Relaxed crystal structures

Li2InAlTe4 (I-4), relaxed in HSEsol:
{"group": "I-4", "cell": {"a": 6.367, "c": 12.086}, "sites": [["Li", "2a", 0, 0, 0], ["In", "2b", 0, 0, 0.5], ["Li", "2c", 0, 0.5, 0.25], ["Al", "2d", 0, 0.5, 0.75], ["Te", "8g", 0.2371, 0.2557, 0.8698]]}

LiMg2InTe4 (I-4), relaxed in HSEsol:
{"group": "I-4", "cell": {"a": 6.384, "c": 12.826}, "sites": [["Mg", "2a", 0, 0, 0], ["In", "2b", 0, 0, 0.5], ["Li", "2c", 0, 0.5, 0.25], ["Mg", "2d", 0, 0.5, 0.75], ["Te", "8g", 0.2545, 0.2475, 0.8728]]}

Li2InGaTe4 (I-4), relaxed in HSEsol:
{"group": "I-4", "cell": {"a": 6.356, "c": 12.104}, "sites": [["Li", "2a", 0, 0, 0], ["In", "2b", 0, 0, 0.5], ["Li", "2c", 0, 0.5, 0.25], ["Ga", "2d", 0, 0.5, 0.75], ["Te", "8g", 0.2365, 0.2552, 0.8702]]}

Li5InTe4 (I-4), relaxed in HSEsol:
{"group": "I-4", "cell": {"a": 6.723, "c": 12.395}, "sites": [["In", "2a", 0, 0, 0], ["Li", "2c", 0, 0.5, 0.25], ["Li", "4e", 0, 0, 0.2679], ["Li", "4f", 0, 0.5, 0.9883], ["Te", "8g", 0.2422, 0.2269, 0.8705]]}

Li5InTe4 (I-42m), relaxed in HSEsol:
{"group": "I-42m", "cell": {"a": 6.396, "c": 13.079}, "sites": [["Li", "2a", 0, 0, 0], ["Li", "4d", 0, 0.5, 0.25], ["Li", "4e", 0, 0, 0.2468], ["In", "2b", 0, 0, 0.5], ["Te", "8i", 0.2438, 0.2438, 0.3714]]}

Li5InTe4 (I-4), relaxed in HSEsol:
{"group": "I-4", "cell": {"a": 7.213, "c": 10.161}, "sites": [["In", "2a", 0, 0, 0], ["Li", "2c", 0, 0.5, 0.25], ["Li", "8g", 0.3861, 0.1892, 0.1091], ["Te", "8g", 0.2296, 0.2387, 0.8631]]}

LiBe2InTe4 (I-4), relaxed in HSEsol:
{"group": "I-4", "cell": {"a": 6.01, "c": 11.611}, "sites": [["Be", "2a", 0, 0, 0], ["In", "2b", 0, 0, 0.5], ["Li", "2c", 0, 0.5, 0.25], ["Be", "2d", 0, 0.5, 0.75], ["Te", "8g", 0.209, 0.2421, 0.8699]]}

Li2InGaTe4 (I-42m), relaxed in HSEsol:
{"group": "I-42m", "cell": {"a": 6.126, "c": 12.885}, "sites": [["In", "2a", 0, 0, 0], ["Ga", "2b", 0, 0, 0.5], ["Li", "4d", 0, 0.5, 0.25], ["Te", "8i", 0.2625, 0.2625, 0.1252]]}

Li2InGaTe4 (Pm), relaxed in HSEsol:
{"group": "Pm", "cell": {"a": 7.799, "b": 4.316, "c": 7.246, "beta": 90.37}, "sites": [["In", "1a", 0, 0, 0], ["Ga", "1a", 0.3103, 0, 0.5015], ["Li", "1b", 0.4816, 0.5, 0.007], ["Li", "1b", 0.8184, 0.5, 0.5007], ["Te", "1a", -0.0038, 0, 0.3832], ["Te", "1a", 0.3277, 0, 0.8617], ["Te", "1b", 0.4759, 0.5, 0.3837], ["Te", "1b", 0.8091, 0.5, 0.8766]]}
